Relaxed structures from a DFT study of Sb on Al's site in ScAl7N8 (Cm)

They can include metastable forms and reference structures, such as a clean host or a free molecule. Learned potentials proposed many of the starting structures, and made any amorphous part.

A periodic cell (Al27N32SbSc4, charge -4), relaxed in DD-RSH-CAM:
64
Lattice="-5.0116 6.3218 5.4805 5.0116 6.3218 -5.4805 -5.0257 6.3218 -5.484" pbc="T T T"
Al -0.028 11.036 -8.12
N -0.676 9.445 -7.391
Al -2.54 9.463 -7.315
Al -2.491 12.643 -7.27
N -0.598 12.642 -7.267
Al -2.54 15.822 -7.316
Sc 0.016 9.253 -5.461
Al -4.99 9.426 -5.471
N -3.105 9.487 -5.508
N 2.122 9.463 -5.474
N -3.105 15.797 -5.51
Al -4.988 15.856 -5.474
Sb 0.508 6.335 -5.387
N -2.988 12.642 -5.449
Sc -5.079 12.643 -5.301
N -5.593 10.847 -4.563
Al -2.429 11.022 -4.591
N -0.552 11.11 -4.607
Al -2.426 14.264 -4.591
N -5.595 14.439 -4.563
Al -2.649 7.909 -4.48
Al 2.64 7.917 -4.531
N -5.494 7.984 -4.418
N -5.489 17.298 -4.418
N -0.961 8.223 -4.128
Al -5.013 11.041 -2.781
N -3.056 11.032 -2.78
Al 0.017 11.034 -2.835
Al -5.011 14.244 -2.78
N -3.053 14.254 -2.782
N 1.961 4.747 -2.7
Al 0.012 4.765 -2.681
Al 0.012 7.873 -2.684
N 1.96 7.895 -2.698
N -3.187 4.753 -2.592
Al -5.041 7.928 -2.639
N -3.186 7.891 -2.594
N -5.843 12.643 -2.618
N -0.523 12.643 -2.124
Al -2.39 12.642 -1.968
N -5.688 9.52 -1.911
Al -7.527 12.642 -1.948
N -0.516 3.089 -1.765
Al -2.41 3.172 -1.838
Al -2.508 6.321 -1.788
N -0.607 6.32 -1.809
Al -2.416 9.473 -1.833
N -0.521 9.549 -1.771
N -2.291 12.634 -0.1
Sc -0.142 12.642 -0.067
Al -4.968 6.319 0.023
N -2.895 9.504 0.01
Sc -5.002 9.711 0.023
N -8.012 12.641 -0.047
N -3.003 6.321 0.062
N -5.561 7.848 0.871
Al -2.426 4.699 0.957
Al -2.429 7.943 0.957
Al -2.363 11.042 0.952
Al -7.66 11.052 1.002
N -5.98 10.713 1.368
Al -4.994 7.929 2.645
N -3.132 4.689 2.713
N -3.132 7.952 2.714
